Relaxed structures from a DFT study of the aqueous cleavage of the Si-H bond of SiH-H on an edge of a ten-atom cage cut from silicon and capped with H, as on a (100) face (a cluster model of silicon) by HF; 3 further explicit waters

They can include metastable forms and fragments. Learned potentials proposed many of the starting structures.

The reactants' complex (1 F, 23 H, 3 O and 10 Si atoms, singlet), relaxed in B3LYP-D4 in a continuum of water:
37
pbc="F F F"
Si -1.386 1.337 0.062
Si -1.746 -0.564 -1.266
Si 0.306 -1.592 -1.757
Si 1.39 -2.2 0.235
Si 1.749 -0.302 1.569
Si -0.302 0.731 2.053
Si -1.656 -0.786 3.226
Si -2.028 -2.698 1.916
Si -3.095 -2.077 -0.082
Si 0.031 -3.708 1.413
H -0.196 -4.932 0.594
F 0.646 4.714 -1.823
O 0.757 2.436 -3.466
O 2.936 1.748 -1.922
O 2.174 3.687 -0.253
H -2.696 1.969 0.387
H -0.571 2.331 -0.682
H -2.425 -0.168 -2.535
H 1.168 -0.665 -2.54
H 0.071 -2.807 -2.586
H 2.698 -2.844 -0.083
H 2.414 -0.708 2.839
H 2.651 0.651 0.868
H -0.068 1.947 2.887
H -2.958 -0.145 3.563
H -0.994 -1.172 4.503
H -2.889 -3.659 2.665
H -3.348 -3.287 -0.914
H -4.41 -1.449 0.223
H 0.709 -4.122 2.673
H 1.27 4.302 -1.127
H 0.565 3.254 -2.965
H -0.013 1.866 -3.313
H 2.158 1.855 -2.524
H 2.876 0.841 -1.584
H 1.703 3.32 0.513
H 2.51 2.898 -0.769

The products' complex (1 F, 23 H, 3 O and 10 Si atoms, singlet), relaxed in B3LYP-D4 in a continuum of water:
37
pbc="F F F"
Si 0.7 -3.569 -0.747
Si 1.169 -1.811 0.737
Si 2.192 -0.057 -0.438
Si 0.758 0.709 -2.133
Si 0.277 -1.06 -3.606
Si -0.745 -2.822 -2.438
Si -2.743 -2.077 -1.458
Si -2.299 -0.314 0.034
Si -0.824 -1.042 1.71
Si -1.298 1.387 -1.232
H 2.194 -0.081 3.585
F -1.057 2.71 -0.254
O -1.933 2.927 2.623
O 0.778 2.788 3.277
O 1.408 3.821 0.787
H 1.968 -4.066 -1.35
H 0.068 -4.696 -0.007
H 2.089 -2.295 1.806
H 2.528 1.058 0.487
H 3.456 -0.536 -1.064
H 1.37 1.848 -2.875
H 1.547 -1.532 -4.222
H -0.617 -0.577 -4.694
H -1.042 -3.936 -3.384
H -3.691 -1.614 -2.508
H -3.384 -3.193 -0.71
H -3.569 0.196 0.624
H -1.47 -2.145 2.473
H -0.534 0.069 2.653
H -2.211 1.884 -2.293
H 0.631 3.505 0.295
H -1.875 2.939 1.655
H -0.994 2.839 2.909
H 2.797 0.378 3.654
H 1.1 1.875 3.327
H 1.097 3.123 2.405
H 2.16 3.37 0.373

An intermediate (1 F, 23 H, 3 O and 10 Si atoms, singlet), relaxed in B3LYP-D4 in a continuum of water:
37
pbc="F F F"
Si -1.035 -2.832 -2.542
Si 0.494 -2.636 -0.773
Si 2.257 -1.213 -1.375
Si 1.381 0.915 -1.846
Si 0.052 0.614 -3.759
Si -1.795 -0.701 -3.165
Si -2.824 0.317 -1.319
Si -1.361 0.536 0.511
Si -0.624 -1.635 1.027
Si 0.333 2.109 0.054
H 0.025 3.271 -0.827
F -0.264 3.153 1.487
O -0.55 2.367 3.936
O 2.645 0.307 2.544
O 0.834 0.36 4.338
H -2.18 -3.694 -2.13
H -0.385 -3.493 -3.711
H 0.977 -3.992 -0.376
H 3.193 -1.149 -0.21
H 3.029 -1.824 -2.498
H 2.567 1.709 -2.327
H 0.761 -0.024 -4.908
H -0.456 1.928 -4.258
H -2.778 -0.829 -4.283
H -4.007 -0.489 -0.894
H -3.341 1.658 -1.721
H -2.218 0.953 1.665
H 0.259 -1.623 2.228
H -1.821 -2.451 1.387
H 1.657 2.071 0.756
H 2.378 0.941 1.851
H -1.492 2.166 4.058
H 0.208 1.221 4.15
H 2.701 -0.549 2.088
H -0.457 2.669 2.988
H 0.282 -0.438 4.252
H 1.559 0.308 3.602
